Relaxed point defects in GeSi3 (P-4m2)

Each is one defect in a periodic cell, named by the atoms that it adds and removes. Nearby atoms may have rearranged, and its site needn't be the most stable one. Unless it was free, the lattice is the bulk crystal's, which may come from another functional.

Ga in place of one Ge atom (GaGe23Si72, charge -1), relaxed in r2SCAN:
96
Lattice="7.7696 0 -10.9855 3.8848 11.6544 -5.4928 7.7696 3.8848 10.9855" pbc="T T T"
Si 9.725 9.696 -13.732
Si 9.704 7.764 -12.385
Si 9.711 11.653 -12.395
Si 13.594 11.651 -12.401
Ge 7.77 3.88 -10.966
Ge 7.772 7.769 -10.982
Ge 11.652 7.766 -10.988
Ge 11.655 11.653 -10.994
Si 7.77 1.927 -9.588
Si 7.768 5.834 -9.582
Si 11.654 5.827 -9.582
Si 7.768 9.715 -9.586
Si 11.654 9.716 -9.583
Si 15.54 13.593 -9.586
Si 5.841 1.948 -8.241
Si 9.698 1.951 -8.24
Si 5.827 5.83 -8.238
Si 9.711 5.827 -8.239
Si 5.838 9.725 -8.238
Si 9.711 9.711 -8.243
Si 13.599 9.709 -8.241
Si 13.598 13.594 -8.241
Si 5.821 3.887 -6.894
Si 9.719 3.887 -6.888
Si 5.819 7.779 -6.894
Si 9.707 7.774 -6.894
Si 13.599 7.77 -6.892
Si 5.81 11.658 -6.887
Si 9.717 11.655 -6.89
Si 13.604 11.654 -6.892
Ge 3.889 0.001 -5.495
Ge 3.889 3.887 -5.492
Ge 7.768 3.884 -5.496
Ge 11.656 3.889 -5.486
Ge 3.885 7.778 -5.474
Ge 7.763 7.773 -5.494
Ge 11.65 7.774 -5.499
Ge 7.765 11.653 -5.511
Ge 11.661 11.657 -5.496
Ge 15.548 11.657 -5.495
Si 7.77 1.943 -4.09
Si 3.885 1.95 -4.095
Si 3.881 5.83 -4.091
Si 7.77 5.831 -4.089
Si 11.656 5.841 -4.089
Si 3.882 9.737 -4.095
Si 7.76 9.722 -4.088
Si 11.656 9.718 -4.088
Si 15.541 9.716 -4.089
Si 11.655 13.601 -4.085
Si 15.548 13.606 -4.088
Si 5.811 9.695 -2.75
Si 9.708 9.708 -2.752
Si 1.955 1.927 -2.748
Si 5.827 1.939 -2.749
Si 1.943 5.817 -2.744
Si 5.825 5.823 -2.748
Si 9.712 5.825 -2.746
Si 13.587 5.813 -2.744
Si 13.599 9.704 -2.744
Si 9.707 13.592 -2.749
Si 13.603 13.593 -2.749
Si 1.932 3.876 -1.4
Si 5.819 3.884 -1.399
Si 9.706 3.884 -1.396
Si 13.612 3.885 -1.394
Si 5.833 7.767 -1.396
Si 9.715 7.771 -1.398
Si 13.606 7.763 -1.398
Si 9.713 11.652 -1.4
Si 13.597 11.653 -1.399
Ge 3.876 3.878 -0.001
Ge 7.762 3.883 -0.003
Ge 11.658 3.882 -0.018
Ge 7.772 7.765 0.004
Ge 11.66 7.763 0
Ge 7.761 11.653 -0.011
Ge 11.655 11.659 0.004
Si 3.876 1.937 1.406
Si 7.774 5.827 1.409
Si 11.663 5.821 1.405
Si 7.773 9.717 1.403
Si 11.654 9.713 1.404
Si 11.654 13.603 1.416
Si 5.827 5.823 2.746
Si 9.719 5.822 2.745
Si 9.713 9.715 2.749
Si 9.7 13.606 2.747
Si 5.828 3.883 4.094
Si 9.714 3.884 4.094
Si 9.713 7.77 4.092
Si 9.723 11.663 4.094
Ge 7.771 3.883 5.494
Ge 7.772 7.763 5.497
Si 7.77 5.826 6.908
Ga 7.769 3.887 10.982

One interstitial H atom (Ge8HSi24), relaxed in r2SCAN with the lattice free:
33
Lattice="7.7678 -0.0231 5.5281 0 -7.7891 -5.4951 15.5356 15.5781 10.9903" pbc="T T T"
Si 1.969 -5.492 -2.955
Si 1.969 -3.8 -1.349
Ge 3.921 -3.897 0.044
Ge 0.032 0.005 0.022
Ge 3.907 0.005 0.023
Ge 7.734 -0.013 0.086
Si 7.741 -5.826 1.406
Si 7.799 1.969 1.435
Si 7.78 -1.963 1.47
Si 9.737 -1.918 2.797
Si 9.737 1.939 2.782
Si 5.857 1.957 2.789
Si 5.858 -0.005 4.132
Si 9.737 0.012 4.141
Si 5.847 3.91 4.113
Si 9.737 3.869 4.127
Ge 7.78 3.914 5.515
Ge 11.695 3.914 5.515
Ge 15.554 3.892 5.539
Ge 11.74 7.776 5.581
Si 11.733 1.963 6.901
Si 15.555 5.845 6.94
Si 11.675 9.758 6.93
Si 11.694 5.826 6.965
Si 13.628 5.83 8.304
Si 17.505 5.751 8.272
Si 13.617 9.746 8.284
H 17.505 8.766 8.977
Si 13.616 7.784 9.628
Si 13.628 11.699 9.608
Si 17.505 7.439 9.885
Si 19.455 13.634 12.435
Si 21.382 13.619 13.799

One interstitial O atom (Ge16OSi48), relaxed in r2SCAN with the lattice free:
65
Lattice="-7.7651 -7.8253 0.0415 -7.7651 7.8254 -0.0415 0 -23.4176 -10.8945" pbc="T T T"
Si -7.811 -13.549 -9.662
Si -11.596 -21.375 -9.62
Si -11.634 -17.54 -9.555
Si -7.774 -25.365 -9.513
Si -7.767 -21.474 -9.511
Si -3.875 -21.474 -9.511
Si -7.752 -17.558 -9.52
Si -3.891 -17.558 -9.52
Si -5.821 -13.338 -8.453
Si -9.722 -21.481 -8.17
Si -5.821 -21.527 -8.168
Si -5.821 -17.733 -8.151
Si -9.702 -17.578 -8.185
Si -1.941 -17.578 -8.185
Si -13.587 -17.514 -8.214
Si -9.686 -13.656 -8.211
O -5.821 -14.704 -7.595
Si -13.587 -15.612 -6.855
Si -9.682 -15.626 -6.852
Si -1.961 -15.626 -6.852
Si -9.703 -11.71 -6.872
Si -5.821 -11.597 -6.9
Si -5.821 -19.636 -6.798
Si -9.705 -19.535 -6.83
Si -5.821 -15.982 -6.615
Ge -11.64 -15.643 -5.458
Ge -7.754 -11.74 -5.479
Ge -3.889 -11.74 -5.479
Ge -7.768 -7.818 -5.499
Ge -7.774 -3.927 -5.49
Ge -7.805 -15.725 -5.353
Ge -11.634 -11.752 -5.448
Ge -11.603 -7.9 -5.395
Si -7.751 -13.705 -4.059
Si -7.752 -9.777 -4.093
Si -3.891 -9.777 -4.093
Si -11.657 -5.879 -4.1
Si -7.771 -5.877 -4.089
Si -3.872 -5.877 -4.089
Si -7.8 -2.004 -4.053
Si -11.608 -9.829 -4.011
Si -5.821 -1.961 -2.753
Si -9.658 -9.791 -2.706
Si -5.821 -9.782 -2.724
Si -13.587 -5.872 -2.734
Si -9.714 -5.875 -2.742
Si -5.821 -5.873 -2.743
Si -1.928 -5.875 -2.742
Si -9.75 -1.965 -2.747
Si -9.69 -7.829 -1.377
Si -5.821 -7.825 -1.386
Si -13.586 -3.912 -1.4
Si -9.753 -3.907 -1.425
Si -5.821 -3.907 -1.419
Si -1.89 -3.907 -1.425
Si -9.718 -0.003 -1.419
Si -5.821 -0.001 -1.421
Ge -7.802 -3.857 -0.07
Ge -3.841 -3.857 -0.07
Ge -15.513 0.005 -0.001
Ge -11.66 0.005 -0.001
Ge -7.771 0.002 -0.021
Ge -3.872 0.002 -0.021
Ge -7.753 3.904 -0.02
Ge -3.89 3.904 -0.02

One interstitial Zn atom (Ge16Si48Zn), relaxed in r2SCAN with the lattice free:
65
Lattice="-7.7819 -7.7819 0 -7.7819 7.7819 0 23.3458 0 -11.0398" pbc="T T T"
Ge 15.565 -3.9 -11.03
Ge 7.78 -0.009 -11.033
Ge 15.562 -0.009 -11.033
Ge 15.559 3.882 -11.03
Ge 19.453 3.882 -11.036
Si 11.671 1.869 -9.674
Si 11.671 5.896 -9.674
Si 11.671 -5.829 -9.622
Si 11.671 -1.97 -9.622
Si 7.791 -1.95 -9.627
Si 15.551 -1.95 -9.627
Si 7.769 1.933 -9.627
Si 15.573 1.933 -9.627
Si 9.729 -5.842 -8.272
Si 9.729 -1.957 -8.272
Si 13.614 -1.957 -8.272
Si 5.855 -1.934 -8.272
Si 5.832 1.94 -8.272
Si 9.706 1.917 -8.272
Si 13.636 1.917 -8.272
Zn 11.671 3.882 -8.272
Si 9.706 5.848 -8.272
Si 5.903 -3.9 -6.869
Si 9.741 -3.9 -6.921
Si 1.939 0.002 -6.916
Si 5.839 0.002 -6.916
Si 9.721 -0.019 -6.916
Si 13.621 -0.019 -6.916
Si 5.819 3.882 -6.921
Si 9.657 3.882 -6.869
Ge -0.071 -3.9 -5.46
Ge 3.889 -3.9 -5.452
Ge -3.893 -0.006 -5.513
Ge -0.002 -0.009 -5.51
Ge 3.889 -0.011 -5.513
Ge 7.78 -0.009 -5.51
Ge 0.067 3.882 -5.46
Ge 3.889 3.882 -5.507
Si -0.014 -5.858 -4.093
Si -3.893 -1.951 -4.106
Si -0.014 -1.941 -4.093
Si 3.889 -1.938 -4.079
Si -3.893 1.921 -4.079
Si 0.01 1.924 -4.093
Si 3.889 1.933 -4.106
Si 0.01 5.841 -4.093
Si -1.951 -5.856 -2.752
Si 1.932 -1.958 -2.751
Si -5.834 -1.943 -2.752
Si -1.951 -1.943 -2.752
Si -5.85 1.941 -2.751
Si -1.936 1.941 -2.751
Si 1.947 1.926 -2.752
Si -1.936 5.824 -2.751
Si -5.854 -3.9 -1.424
Si -1.931 -3.9 -1.424
Si -9.716 -0.02 -1.41
Si -5.852 0.003 -1.41
Si -1.934 0.003 -1.41
Si 1.93 -0.02 -1.41
Si -5.842 3.882 -1.397
Si -1.944 3.882 -1.397
Ge -3.893 -3.9 -0.051
Ge -11.675 -0.078 -0.043
Ge -3.893 0.061 -0.043

One interstitial He atom (Ge16HeSi48), relaxed in r2SCAN with the lattice free:
65
Lattice="-7.7785 -7.7785 0 -7.7785 7.7785 0 23.3354 0 -10.9961" pbc="T T T"
Si 11.659 -5.851 -9.61
Si 7.765 -1.966 -9.615
Si 11.661 -1.966 -9.615
Si 15.543 -1.957 -9.615
Si 7.768 1.927 -9.615
Si 11.657 1.927 -9.615
Si 15.544 1.927 -9.61
Si 11.661 5.821 -9.615
Si 9.713 -5.851 -8.265
Si 5.823 -1.962 -8.264
Si 9.713 -1.986 -8.278
Si 13.602 -1.962 -8.264
Si 5.826 1.927 -8.262
Si 9.713 1.927 -8.275
Si 13.6 1.927 -8.262
Si 9.713 5.841 -8.278
Si 5.826 -3.904 -6.916
Si 9.713 -3.913 -6.914
Si 9.713 -0.053 -6.941
Si 1.934 -0.01 -6.914
Si 5.82 -0.019 -6.916
Si 13.605 -0.019 -6.916
Si 5.82 3.874 -6.916
Si 9.713 3.908 -6.941
Ge 3.887 -3.898 -5.514
Ge 7.769 -3.908 -5.514
Ge -0.009 -0.016 -5.514
Ge 3.878 -0.016 -5.514
Ge 7.76 -0.025 -5.514
Ge 11.665 -0.025 -5.514
He 9.713 1.927 -5.514
Ge 3.878 3.871 -5.514
Ge 7.76 3.88 -5.514
Si -0.046 -5.851 -4.088
Si -3.898 -1.965 -4.113
Si -0.012 -1.959 -4.113
Si 3.881 -1.959 -4.113
Si -3.864 1.927 -4.088
Si -0.004 1.927 -4.115
Si 3.872 1.927 -4.115
Si -0.012 5.814 -4.113
Si -1.979 -5.851 -2.75
Si -5.844 -1.96 -2.766
Si -1.955 -1.962 -2.764
Si 1.934 -1.964 -2.766
Si -5.844 1.927 -2.754
Si -1.931 1.927 -2.75
Si 1.934 1.927 -2.764
Si -1.955 5.817 -2.764
Si -5.844 -3.904 -1.419
Si -1.959 -3.903 -1.414
Si -9.738 -0.021 -1.414
Si -5.844 -0.017 -1.413
Si -1.951 -0.021 -1.414
Si 1.934 -0.019 -1.419
Si -5.844 3.872 -1.413
Si -1.951 3.876 -1.414
Ge -7.786 -3.903 -0.015
Ge -3.902 -3.903 -0.015
Ge -11.681 -0.02 -0.015
Ge -7.792 -0.014 -0.017
Ge -3.897 -0.014 -0.017
Ge -0.008 -0.02 -0.015
Ge -7.792 3.869 -0.017
Ge -3.897 3.869 -0.017
